Relaxed crystal structures

Ba7As3 (P63mc), relaxed in r2SCAN:
{"group": "P6_3mc", "cell": {"a": 11.53, "c": 7.547}, "sites": [["Ba", "2b", "1/3", "2/3", 0], ["Ba", "6c", 0.1235, 0.8765, 0.1983], ["Ba", "6c", 0.4589, 0.5411, 0.5302], ["As", "6c", 0.1878, 0.8122, 0.7872]]}
